Relaxed structures from a DFT study of N at the Σ3 (112)[1-10] symmetric tilt grain boundary in fcc Rh

They can include metastable forms and reference structures, such as a clean host or a free molecule. Learned potentials proposed many of the starting structures, and made any amorphous part.

A periodic cell (NRh128), relaxed in r2SCAN with the first 24 atoms held:
129
Lattice="5.3749 6.5829 0 -5.3749 6.5829 0 0 0 25.2378" pbc="T T T"
Rh 0.672 1.58 0.533
Rh -2.016 8.163 0.533
Rh 0.672 8.163 0.533
Rh 3.359 8.163 0.533
Rh -3.359 6.036 1.347
Rh -0.672 6.036 1.347
Rh 2.016 6.036 1.347
Rh 4.703 6.036 1.347
Rh -2.016 3.812 1.971
Rh 0.672 3.812 1.971
Rh -2.016 10.395 1.971
Rh 0.672 10.395 1.971
Rh -4.703 7.104 23.267
Rh -2.016 7.104 23.267
Rh 0.672 7.104 23.267
Rh 3.359 7.104 23.267
Rh -0.672 2.744 23.891
Rh 2.016 2.744 23.891
Rh -0.672 9.327 23.891
Rh 2.016 9.327 23.891
Rh -2.016 4.871 24.705
Rh 0.672 4.871 24.705
Rh 3.359 4.871 24.705
Rh 0.672 11.454 24.705
Rh -0.671 1.638 2.81
Rh -3.359 8.22 2.813
Rh -0.672 8.22 2.81
Rh 2.016 8.22 2.808
Rh -4.704 6.006 3.634
Rh -2.015 6.006 3.634
Rh 0.673 6.004 3.634
Rh 3.358 6.004 3.634
Rh -0.67 3.815 4.333
Rh 2.015 3.813 4.334
Rh -0.675 10.398 4.333
Rh 2.015 10.396 4.328
Rh 0.671 1.624 5.142
Rh -2.015 8.206 5.142
Rh 0.672 8.203 5.136
Rh 3.359 8.203 5.136
Rh -3.361 6.009 5.934
Rh -0.674 6.007 5.934
Rh 2.014 6.008 5.937
Rh 4.702 6.008 5.934
Rh -2.02 3.803 6.649
Rh 0.676 10.386 6.649
Rh 0.669 3.804 6.668
Rh -2.013 10.387 6.668
Rh -0.675 1.608 7.454
Rh -3.36 8.189 7.456
Rh -0.67 8.192 7.454
Rh 2.014 8.191 7.45
Rh -4.704 5.985 8.253
Rh -2.014 5.984 8.253
Rh 0.666 5.997 8.256
Rh 3.365 5.997 8.256
Rh -0.678 3.795 8.981
Rh 2.014 3.805 8.965
Rh -0.669 10.378 8.981
Rh 2.015 10.372 8.965
Rh 0.661 1.575 9.761
Rh -2.008 8.157 9.762
Rh 0.666 8.189 9.789
Rh 3.361 8.188 9.788
Rh 2.014 6.045 10.54
Rh -3.36 5.965 10.573
Rh -0.674 5.994 10.623
Rh 4.704 5.994 10.623
Rh -2.017 3.786 11.297
Rh 0.65 3.796 11.31
Rh -1.996 10.381 11.31
Rh 0.671 10.369 11.298
Rh -3.361 8.078 12.046
Rh -0.692 1.627 12.077
Rh -0.655 8.211 12.077
Rh 2.014 8.229 12.086
N 2.014 3.396 12.726
Rh -3.362 5.062 13.142
Rh 2.014 5.314 13.055
Rh -0.705 5.077 13.159
Rh -0.643 11.662 13.16
Rh -4.725 7.168 14.021
Rh -1.996 7.168 14.02
Rh 0.648 7.219 14.048
Rh 3.381 7.219 14.048
Rh -0.671 2.841 14.596
Rh 2.014 2.806 14.615
Rh -0.677 9.424 14.596
Rh 2.014 9.424 14.595
Rh -2.019 4.985 15.454
Rh 0.66 5.01 15.455
Rh 3.369 5.01 15.455
Rh 0.674 11.568 15.454
Rh -3.361 7.2 16.298
Rh -0.68 7.199 16.309
Rh 2.014 7.197 16.304
Rh 4.708 7.198 16.309
Rh -2.015 2.8 16.972
Rh 0.673 2.807 16.973
Rh -2.019 9.389 16.973
Rh 0.669 9.383 16.971
Rh -3.36 4.98 17.782
Rh -0.673 4.976 17.783
Rh 2.014 4.98 17.78
Rh -0.672 11.559 17.783
Rh -4.702 7.164 18.601
Rh -2.017 7.164 18.601
Rh 0.671 7.161 18.603
Rh 3.36 7.161 18.603
Rh -0.677 2.778 19.3
Rh 2.014 2.781 19.292
Rh -0.669 9.361 19.3
Rh 2.014 9.359 19.292
Rh -2.015 4.963 20.097
Rh 0.672 4.961 20.101
Rh 3.359 4.961 20.1
Rh 0.672 11.546 20.097
Rh -3.359 7.145 20.919
Rh -0.673 7.144 20.917
Rh 2.015 7.144 20.917
Rh 4.704 7.144 20.918
Rh -2.016 2.747 21.6
Rh 0.672 2.747 21.599
Rh -2.016 9.33 21.599
Rh 0.672 9.33 21.6
Rh -3.359 4.945 22.427
Rh -0.671 4.945 22.428
Rh 2.016 4.944 22.428
Rh -0.672 11.527 22.428

A periodic cell (NRh128), relaxed in r2SCAN with the first 24 atoms held:
129
Lattice="5.3749 6.5829 0 -5.3749 6.5829 0 0 0 25.2378" pbc="T T T"
Rh 0.672 1.58 0.533
Rh -2.016 8.163 0.533
Rh 0.672 8.163 0.533
Rh 3.359 8.163 0.533
Rh -3.359 6.036 1.347
Rh -0.672 6.036 1.347
Rh 2.016 6.036 1.347
Rh 4.703 6.036 1.347
Rh -2.016 3.812 1.971
Rh 0.672 3.812 1.971
Rh -2.016 10.395 1.971
Rh 0.672 10.395 1.971
Rh -4.703 7.104 23.267
Rh -2.016 7.104 23.267
Rh 0.672 7.104 23.267
Rh 3.359 7.104 23.267
Rh -0.672 2.744 23.891
Rh 2.016 2.744 23.891
Rh -0.672 9.327 23.891
Rh 2.016 9.327 23.891
Rh -2.016 4.871 24.705
Rh 0.672 4.871 24.705
Rh 3.359 4.871 24.705
Rh 0.672 11.454 24.705
Rh -0.671 1.65 2.807
Rh -3.36 8.232 2.807
Rh -0.672 8.233 2.809
Rh 2.017 8.234 2.81
Rh -4.703 6.029 3.635
Rh -2.017 6.029 3.635
Rh 0.672 6.029 3.634
Rh 3.361 6.029 3.635
Rh -0.672 3.842 4.323
Rh 2.014 3.842 4.323
Rh -0.672 10.425 4.326
Rh 2.014 10.425 4.326
Rh 0.672 1.658 5.139
Rh -2.019 8.242 5.135
Rh 0.672 8.242 5.131
Rh 3.362 8.242 5.135
Rh -3.365 6.05 5.935
Rh 4.706 6.05 5.935
Rh -0.677 6.052 5.93
Rh 2.019 6.053 5.93
Rh 0.672 3.848 6.646
Rh -2.012 3.854 6.646
Rh -2.019 10.437 6.646
Rh 0.672 10.437 6.653
Rh -0.687 8.246 7.437
Rh 2.029 8.245 7.438
Rh -0.668 1.665 7.454
Rh -3.364 8.248 7.454
Rh 0.672 6.045 8.214
Rh -4.703 6.063 8.265
Rh -2.014 6.064 8.254
Rh 3.358 6.064 8.254
Rh -0.664 3.875 8.969
Rh 2.006 3.875 8.969
Rh -0.686 10.468 8.958
Rh 2.027 10.467 8.957
Rh 0.67 8.325 9.684
Rh 0.67 1.652 9.8
Rh -2.059 8.261 9.769
Rh 3.399 8.262 9.769
Rh -0.724 6.018 10.628
Rh 2.066 6.018 10.627
Rh -3.352 6.078 10.641
Rh 4.695 6.079 10.641
Rh -2.03 3.837 11.27
Rh 0.671 3.812 11.296
N 0.671 7.259 11.288
Rh -2.003 10.419 11.27
Rh 0.671 10.491 11.251
Rh -0.68 1.706 12.097
Rh -3.355 8.287 12.097
Rh -0.718 8.349 12.165
Rh 2.059 8.35 12.166
Rh -3.358 4.977 13.171
Rh -0.678 4.952 13.183
Rh 2.017 4.952 13.183
Rh -0.679 11.56 13.171
Rh -4.704 7.107 13.969
Rh -2.03 7.099 13.998
Rh 0.671 7.106 14.041
Rh 3.371 7.099 13.999
Rh -0.671 2.745 14.617
Rh 2.012 2.745 14.616
Rh -0.677 9.337 14.637
Rh 2.018 9.336 14.637
Rh -2.017 4.918 15.462
Rh 0.67 4.914 15.466
Rh 3.357 4.918 15.462
Rh 0.67 11.507 15.456
Rh -3.365 7.127 16.279
Rh -0.679 7.126 16.29
Rh 2.02 7.126 16.29
Rh 4.707 7.127 16.279
Rh -2.016 2.733 16.98
Rh 0.671 2.731 16.978
Rh -2.018 9.316 16.98
Rh 0.67 9.317 16.982
Rh -3.362 4.922 17.787
Rh -0.674 4.921 17.789
Rh 2.015 4.921 17.789
Rh -0.672 11.505 17.787
Rh -4.703 7.113 18.587
Rh -2.018 7.114 18.587
Rh 0.672 7.115 18.589
Rh 3.362 7.115 18.588
Rh -0.672 2.736 19.301
Rh 2.014 2.735 19.301
Rh -0.674 9.32 19.301
Rh 2.015 9.32 19.3
Rh -2.016 4.929 20.101
Rh 0.671 4.929 20.102
Rh 3.359 4.929 20.101
Rh 0.671 11.512 20.103
Rh -3.36 7.118 20.914
Rh -0.672 7.119 20.911
Rh 2.016 7.119 20.91
Rh 4.704 7.118 20.914
Rh -2.015 2.724 21.603
Rh 0.672 2.723 21.604
Rh -2.016 9.306 21.603
Rh 0.672 9.306 21.602
Rh -3.359 4.933 22.429
Rh -0.672 4.933 22.429
Rh 2.015 4.933 22.429
Rh -0.672 11.515 22.429

A periodic cell (NRh128), relaxed in r2SCAN with the first 24 atoms held:
129
Lattice="5.3749 6.5829 0 -5.3749 6.5829 0 0 0 25.2378" pbc="T T T"
Rh 0.672 1.58 0.533
Rh -2.016 8.163 0.533
Rh 0.672 8.163 0.533
Rh 3.359 8.163 0.533
Rh -3.359 6.036 1.347
Rh -0.672 6.036 1.347
Rh 2.016 6.036 1.347
Rh 4.703 6.036 1.347
Rh -2.016 3.812 1.971
Rh 0.672 3.812 1.971
Rh -2.016 10.395 1.971
Rh 0.672 10.395 1.971
Rh -4.703 7.104 23.267
Rh -2.016 7.104 23.267
Rh 0.672 7.104 23.267
Rh 3.359 7.104 23.267
Rh -0.672 2.744 23.891
Rh 2.016 2.744 23.891
Rh -0.672 9.327 23.891
Rh 2.016 9.327 23.891
Rh -2.016 4.871 24.705
Rh 0.672 4.871 24.705
Rh 3.359 4.871 24.705
Rh 0.672 11.454 24.705
Rh -0.672 1.649 2.811
Rh -3.358 8.232 2.811
Rh -0.671 8.231 2.811
Rh 2.015 8.231 2.811
Rh -4.703 6.029 3.64
Rh -2.013 6.028 3.641
Rh 0.672 6.028 3.641
Rh 3.356 6.029 3.642
Rh -0.673 3.841 4.327
Rh 2.015 3.841 4.328
Rh -0.674 10.423 4.323
Rh 2.015 10.423 4.323
Rh 0.671 1.658 5.142
Rh -2.016 8.239 5.141
Rh 0.671 8.239 5.141
Rh 3.358 8.239 5.141
Rh -3.364 6.051 5.938
Rh 4.705 6.051 5.939
Rh -0.674 6.053 5.952
Rh 2.015 6.053 5.952
Rh -2.015 3.851 6.649
Rh -2.015 10.434 6.648
Rh 0.672 10.433 6.643
Rh 0.672 3.85 6.652
Rh -0.673 1.657 7.458
Rh -3.36 8.239 7.458
Rh -0.672 8.246 7.461
Rh 2.013 8.246 7.461
Rh -4.704 6.056 8.267
Rh -2.004 6.063 8.279
Rh 0.671 6.067 8.268
Rh 3.347 6.063 8.279
Rh -0.673 10.46 8.946
Rh 2.013 10.46 8.946
Rh -0.675 3.871 8.95
Rh 2.016 3.871 8.95
Rh 0.67 1.643 9.779
Rh -2.022 8.253 9.779
Rh 0.67 8.288 9.793
Rh 3.362 8.252 9.78
Rh -3.348 6.084 10.637
Rh 4.689 6.085 10.637
Rh -0.678 6.109 10.701
Rh 2.017 6.108 10.701
Rh -2.041 3.849 11.223
Rh 0.67 3.782 11.214
Rh -1.995 10.432 11.224
Rh 0.67 10.479 11.238
Rh -0.672 1.723 12.08
Rh -3.363 8.304 12.08
Rh -0.709 8.403 12.096
Rh 2.048 8.403 12.095
N 0.668 6.027 12.278
Rh -0.721 4.891 13.179
Rh 2.059 4.892 13.18
Rh -3.364 4.966 13.158
Rh -0.673 11.549 13.158
Rh 0.671 7.147 13.926
Rh -4.704 7.103 13.951
Rh -2.035 7.114 13.963
Rh 3.377 7.114 13.964
Rh -0.668 2.724 14.626
Rh 2.009 2.724 14.628
Rh -0.678 9.333 14.618
Rh 2.018 9.333 14.618
Rh 0.67 11.5 15.449
Rh -2.019 4.916 15.459
Rh 0.67 4.892 15.503
Rh 3.36 4.916 15.459
Rh -3.36 7.117 16.27
Rh -0.671 7.119 16.254
Rh 2.011 7.12 16.253
Rh 4.701 7.117 16.27
Rh -2.019 2.727 16.976
Rh 0.671 2.716 16.983
Rh -2.014 9.309 16.976
Rh 0.671 9.309 16.97
Rh -3.363 4.918 17.783
Rh -0.677 4.921 17.785
Rh 2.019 4.921 17.785
Rh -0.67 11.5 17.782
Rh -4.704 7.111 18.577
Rh -2.016 7.114 18.578
Rh 0.672 7.114 18.573
Rh 3.358 7.114 18.578
Rh -0.673 2.732 19.299
Rh 2.015 2.732 19.299
Rh -0.672 9.316 19.296
Rh 2.014 9.316 19.296
Rh -2.017 4.927 20.097
Rh 0.671 4.928 20.097
Rh 3.36 4.927 20.097
Rh 0.671 11.508 20.101
Rh -3.359 7.116 20.905
Rh -0.672 7.116 20.905
Rh 2.015 7.116 20.905
Rh 4.702 7.116 20.905
Rh -2.016 2.722 21.601
Rh 0.672 2.721 21.601
Rh -2.014 9.304 21.601
Rh 0.672 9.303 21.601
Rh -3.359 4.933 22.428
Rh -0.673 4.933 22.426
Rh 2.015 4.933 22.426
Rh -0.672 11.516 22.428

A periodic cell (NRh128), relaxed in r2SCAN with the first 24 atoms held:
129
Lattice="5.3749 6.5829 0 -5.3749 6.5829 0 0 0 25.2378" pbc="T T T"
Rh 0.672 1.58 0.533
Rh -2.016 8.163 0.533
Rh 0.672 8.163 0.533
Rh 3.359 8.163 0.533
Rh -3.359 6.036 1.347
Rh -0.672 6.036 1.347
Rh 2.016 6.036 1.347
Rh 4.703 6.036 1.347
Rh -2.016 3.812 1.971
Rh 0.672 3.812 1.971
Rh -2.016 10.395 1.971
Rh 0.672 10.395 1.971
Rh -4.703 7.104 23.267
Rh -2.016 7.104 23.267
Rh 0.672 7.104 23.267
Rh 3.359 7.104 23.267
Rh -0.672 2.744 23.891
Rh 2.016 2.744 23.891
Rh -0.672 9.327 23.891
Rh 2.016 9.327 23.891
Rh -2.016 4.871 24.705
Rh 0.672 4.871 24.705
Rh 3.359 4.871 24.705
Rh 0.672 11.454 24.705
Rh -0.672 1.654 2.81
Rh -3.359 8.237 2.81
Rh -0.671 8.236 2.808
Rh 2.015 8.237 2.808
Rh -4.703 6.039 3.639
Rh -2.017 6.039 3.641
Rh 0.671 6.04 3.641
Rh 3.361 6.039 3.64
Rh -0.674 3.852 4.322
Rh 2.016 3.852 4.322
Rh -0.673 10.435 4.322
Rh 2.014 10.435 4.322
Rh 0.671 1.671 5.134
Rh -2.014 8.253 5.139
Rh 0.671 8.256 5.142
Rh 3.357 8.253 5.139
Rh -3.358 6.07 5.945
Rh -0.669 6.069 5.94
Rh 2.01 6.068 5.939
Rh 4.699 6.07 5.945
Rh -2.02 3.871 6.641
Rh 0.672 3.873 6.637
Rh -2.012 10.454 6.642
Rh 0.672 10.453 6.643
Rh -0.677 1.687 7.449
Rh -3.358 8.27 7.45
Rh -0.671 8.269 7.46
Rh 2.012 8.267 7.459
Rh -4.703 6.087 8.249
Rh -2.025 6.091 8.274
Rh 0.671 6.088 8.27
Rh 3.368 6.09 8.274
Rh -0.68 3.906 8.935
Rh 2.019 3.906 8.935
Rh -0.666 10.491 8.956
Rh 2.006 10.492 8.956
Rh 0.67 1.757 9.721
Rh -1.994 8.289 9.767
Rh 0.67 8.264 9.793
Rh 3.334 8.288 9.767
Rh -0.692 6.117 10.644
Rh 2.033 6.116 10.645
Rh -3.356 6.106 10.693
Rh 4.695 6.106 10.694
Rh -2.007 3.877 11.22
Rh 0.67 3.942 11.206
Rh -2.029 10.46 11.22
Rh 0.67 10.424 11.261
N -4.705 6.972 11.933
Rh -0.707 1.854 12.141
Rh -0.687 8.33 12.091
Rh 2.024 8.329 12.091
Rh -3.33 8.437 12.141
Rh -3.335 4.855 13.193
Rh -0.674 4.93 13.165
Rh 2.01 4.93 13.165
Rh -0.702 11.437 13.193
Rh -4.705 7.035 13.922
Rh 0.67 7.075 13.934
Rh -1.993 7.062 13.963
Rh 3.332 7.061 13.963
Rh -0.674 9.278 14.627
Rh 2.012 9.278 14.627
Rh -0.678 2.716 14.654
Rh 2.017 2.716 14.655
Rh -2.015 4.878 15.462
Rh 0.669 4.891 15.452
Rh 3.352 4.878 15.462
Rh 0.669 11.452 15.475
Rh -3.361 7.084 16.251
Rh -0.673 7.09 16.265
Rh 2.013 7.09 16.265
Rh 4.7 7.084 16.251
Rh -2.015 2.696 16.982
Rh 0.67 2.698 16.976
Rh -2.02 9.278 16.981
Rh 0.67 9.278 16.98
Rh -3.359 4.896 17.785
Rh -0.671 4.894 17.787
Rh 2.011 4.894 17.787
Rh -0.676 11.479 17.785
Rh -4.704 7.092 18.569
Rh -2.013 7.092 18.579
Rh 0.67 7.09 18.571
Rh 3.355 7.091 18.579
Rh -0.674 2.714 19.3
Rh 2.014 2.714 19.3
Rh -0.673 9.297 19.301
Rh 2.014 9.297 19.301
Rh -2.017 4.911 20.099
Rh 0.671 4.911 20.102
Rh 3.358 4.911 20.099
Rh 0.671 11.495 20.096
Rh -3.36 7.104 20.902
Rh -0.673 7.104 20.905
Rh 2.015 7.105 20.905
Rh 4.703 7.104 20.903
Rh -2.016 2.711 21.603
Rh 0.671 2.71 21.602
Rh -2.016 9.294 21.603
Rh 0.671 9.295 21.604
Rh -3.36 4.928 22.427
Rh -0.673 4.927 22.428
Rh 2.015 4.927 22.427
Rh -0.673 11.51 22.427

A periodic cell (NRh128), relaxed in r2SCAN with the first 24 atoms held:
129
Lattice="5.3749 6.5829 0 -5.3749 6.5829 0 0 0 25.2378" pbc="T T T"
Rh 0.672 1.58 0.533
Rh -2.016 8.163 0.533
Rh 0.672 8.163 0.533
Rh 3.359 8.163 0.533
Rh -3.359 6.036 1.347
Rh -0.672 6.036 1.347
Rh 2.016 6.036 1.347
Rh 4.703 6.036 1.347
Rh -2.016 3.812 1.971
Rh 0.672 3.812 1.971
Rh -2.016 10.395 1.971
Rh 0.672 10.395 1.971
Rh -4.703 7.104 23.267
Rh -2.016 7.104 23.267
Rh 0.672 7.104 23.267
Rh 3.359 7.104 23.267
Rh -0.672 2.744 23.891
Rh 2.016 2.744 23.891
Rh -0.672 9.327 23.891
Rh 2.016 9.327 23.891
Rh -2.016 4.871 24.705
Rh 0.672 4.871 24.705
Rh 3.359 4.871 24.705
Rh 0.672 11.454 24.705
Rh -0.673 1.644 2.809
Rh -3.358 8.227 2.809
Rh -0.671 8.226 2.809
Rh 2.014 8.227 2.81
Rh -4.703 6.017 3.63
Rh -2.012 6.018 3.635
Rh 0.672 6.016 3.635
Rh 3.355 6.018 3.635
Rh -0.673 3.829 4.329
Rh 2.014 3.83 4.329
Rh -0.674 10.411 4.327
Rh 2.016 10.411 4.327
Rh 0.671 1.643 5.139
Rh -2.017 8.225 5.138
Rh 0.671 8.227 5.138
Rh 3.359 8.225 5.138
Rh -3.365 6.033 5.924
Rh -0.675 6.035 5.939
Rh 2.016 6.035 5.939
Rh 4.705 6.033 5.925
Rh -2.016 3.832 6.652
Rh 0.672 3.829 6.655
Rh -2.015 10.415 6.652
Rh 0.672 10.413 6.652
Rh -0.67 1.632 7.455
Rh -3.363 8.214 7.455
Rh -0.673 8.222 7.454
Rh 2.014 8.222 7.455
Rh -4.703 6.004 8.239
Rh 0.671 6.035 8.24
Rh -2.013 6.034 8.256
Rh 3.355 6.034 8.256
Rh -0.674 3.834 8.956
Rh 2.015 3.834 8.956
Rh -0.677 10.426 8.957
Rh 2.016 10.426 8.957
Rh 0.67 1.593 9.763
Rh -2.025 8.229 9.779
Rh 3.364 8.229 9.779
Rh 0.67 8.259 9.787
Rh -3.363 6.036 10.617
Rh 4.703 6.037 10.617
Rh -0.746 6.096 10.615
Rh 2.086 6.096 10.615
Rh 0.67 3.685 11.275
Rh -2.059 3.812 11.258
Rh -1.976 10.395 11.258
Rh 0.67 10.433 11.277
N 0.67 5.506 11.851
Rh -0.687 1.658 12.076
Rh -3.348 8.24 12.076
Rh -0.675 8.317 12.101
Rh 2.013 8.317 12.101
Rh -3.359 5.002 13.166
Rh -0.721 4.987 13.195
Rh 2.06 4.987 13.197
Rh -0.678 11.585 13.165
Rh -4.704 7.133 13.978
Rh -2.019 7.141 13.997
Rh 3.361 7.141 13.996
Rh 0.671 7.182 14.024
Rh -0.674 2.769 14.615
Rh 2.015 2.769 14.616
Rh -0.677 9.365 14.611
Rh 2.018 9.365 14.611
Rh 0.67 4.946 15.494
Rh -2.022 4.951 15.476
Rh 3.364 4.951 15.476
Rh 0.67 11.529 15.454
Rh -3.363 7.152 16.281
Rh -0.674 7.154 16.292
Rh 2.016 7.155 16.292
Rh 4.704 7.152 16.282
Rh -2.017 2.756 16.977
Rh 0.671 2.753 16.977
Rh -2.016 9.339 16.978
Rh 0.671 9.341 16.975
Rh -3.365 4.943 17.792
Rh -0.676 4.943 17.791
Rh 2.018 4.943 17.791
Rh -0.668 11.525 17.791
Rh -4.704 7.133 18.59
Rh -2.019 7.134 18.591
Rh 0.671 7.132 18.594
Rh 3.361 7.134 18.591
Rh -0.672 2.752 19.299
Rh 2.014 2.752 19.299
Rh -0.672 9.334 19.3
Rh 2.014 9.334 19.299
Rh -2.017 4.941 20.103
Rh 0.671 4.942 20.103
Rh 3.36 4.941 20.102
Rh 0.671 11.523 20.104
Rh -3.36 7.128 20.913
Rh -0.673 7.128 20.913
Rh 2.016 7.128 20.913
Rh 4.703 7.128 20.913
Rh -2.016 2.731 21.602
Rh 0.672 2.732 21.602
Rh -2.015 9.314 21.602
Rh 0.672 9.314 21.603
Rh -3.359 4.937 22.43
Rh -0.673 4.938 22.429
Rh 2.016 4.938 22.429
Rh -0.671 11.521 22.431

A periodic cell (NRh128), relaxed in r2SCAN with the first 24 atoms held:
129
Lattice="5.3749 6.5829 0 -5.3749 6.5829 0 0 0 25.2378" pbc="T T T"
Rh 0.672 1.58 0.533
Rh -2.016 8.163 0.533
Rh 0.672 8.163 0.533
Rh 3.359 8.163 0.533
Rh -3.359 6.036 1.347
Rh -0.672 6.036 1.347
Rh 2.016 6.036 1.347
Rh 4.703 6.036 1.347
Rh -2.016 3.812 1.971
Rh 0.672 3.812 1.971
Rh -2.016 10.395 1.971
Rh 0.672 10.395 1.971
Rh -4.703 7.104 23.267
Rh -2.016 7.104 23.267
Rh 0.672 7.104 23.267
Rh 3.359 7.104 23.267
Rh -0.672 2.744 23.891
Rh 2.016 2.744 23.891
Rh -0.672 9.327 23.891
Rh 2.016 9.327 23.891
Rh -2.016 4.871 24.705
Rh 0.672 4.871 24.705
Rh 3.359 4.871 24.705
Rh 0.672 11.454 24.705
Rh -0.667 1.64 2.81
Rh -3.355 8.223 2.811
Rh -0.668 8.224 2.812
Rh 2.02 8.223 2.812
Rh -4.697 6.011 3.638
Rh -2.01 6.013 3.637
Rh 0.679 6.013 3.637
Rh 3.366 6.013 3.638
Rh -0.664 3.823 4.327
Rh 2.022 3.822 4.33
Rh -0.666 10.406 4.331
Rh 2.022 10.406 4.33
Rh 0.682 1.633 5.137
Rh -2.008 8.216 5.14
Rh 0.681 8.217 5.141
Rh 3.369 8.216 5.14
Rh -3.349 6.023 5.944
Rh -0.661 6.022 5.94
Rh 2.025 6.022 5.941
Rh 4.713 6.023 5.942
Rh -1.999 3.821 6.65
Rh 0.684 3.817 6.66
Rh -2.004 10.402 6.658
Rh 0.686 10.403 6.659
Rh -0.657 1.626 7.455
Rh -3.347 8.204 7.458
Rh -0.663 8.207 7.453
Rh 2.03 8.21 7.454
Rh -4.689 6.017 8.267
Rh -1.998 6.018 8.267
Rh 0.685 6.01 8.263
Rh 3.375 6.013 8.261
Rh -0.658 3.823 8.964
Rh 2.028 3.821 8.962
Rh -0.656 10.405 8.967
Rh 2.037 10.405 8.967
Rh 0.689 1.625 9.79
Rh -1.995 8.202 9.794
Rh 0.692 8.184 9.751
Rh 3.381 8.197 9.776
Rh -3.332 6.045 10.607
Rh -0.652 6.037 10.637
Rh 2.027 6.017 10.614
Rh 4.716 6.04 10.617
Rh -2.031 10.403 11.25
Rh 0.724 10.426 11.243
Rh -1.984 3.809 11.268
Rh 0.682 3.812 11.28
Rh 2.076 8.174 12.034
Rh -0.66 1.676 12.074
Rh -3.347 8.261 12.08
Rh -0.645 8.276 12.101
Rh -3.305 5.129 13.12
N 0.354 9.803 13.126
Rh -0.652 11.615 13.137
Rh -0.669 5.007 13.154
Rh 2.026 5.002 13.154
Rh -2.037 7.134 13.995
Rh 0.687 7.086 13.981
Rh 3.373 7.128 13.989
Rh -4.716 7.183 13.996
Rh 1.922 9.42 14.437
Rh -0.723 2.786 14.593
Rh 1.998 2.788 14.609
Rh -0.748 9.318 14.691
Rh -2.023 4.957 15.448
Rh 0.654 4.935 15.45
Rh 3.325 4.967 15.476
Rh 0.669 11.588 15.48
Rh -3.372 7.167 16.288
Rh -0.682 7.157 16.286
Rh 2 7.167 16.27
Rh 4.683 7.171 16.282
Rh -2.055 2.771 16.94
Rh 0.645 2.766 16.972
Rh -2.04 9.355 17.002
Rh 0.654 9.351 16.993
Rh -0.688 4.949 17.776
Rh -3.369 4.952 17.782
Rh 1.997 4.951 17.781
Rh -0.684 11.542 17.783
Rh -4.715 7.143 18.59
Rh -2.027 7.14 18.592
Rh 0.663 7.14 18.588
Rh 3.347 7.143 18.584
Rh -0.685 2.755 19.298
Rh 1.991 2.76 19.311
Rh -0.687 9.344 19.3
Rh 2.007 9.342 19.288
Rh -2.023 4.945 20.097
Rh 0.661 4.949 20.097
Rh 3.35 4.948 20.098
Rh 0.665 11.53 20.099
Rh -3.365 7.131 20.913
Rh -0.678 7.132 20.912
Rh 2.009 7.133 20.909
Rh 4.695 7.131 20.911
Rh -2.023 2.735 21.6
Rh 0.661 2.736 21.601
Rh -2.02 9.32 21.599
Rh 0.667 9.319 21.6
Rh -3.363 4.938 22.428
Rh -0.676 4.941 22.429
Rh 2.012 4.94 22.428
Rh -0.675 11.523 22.427
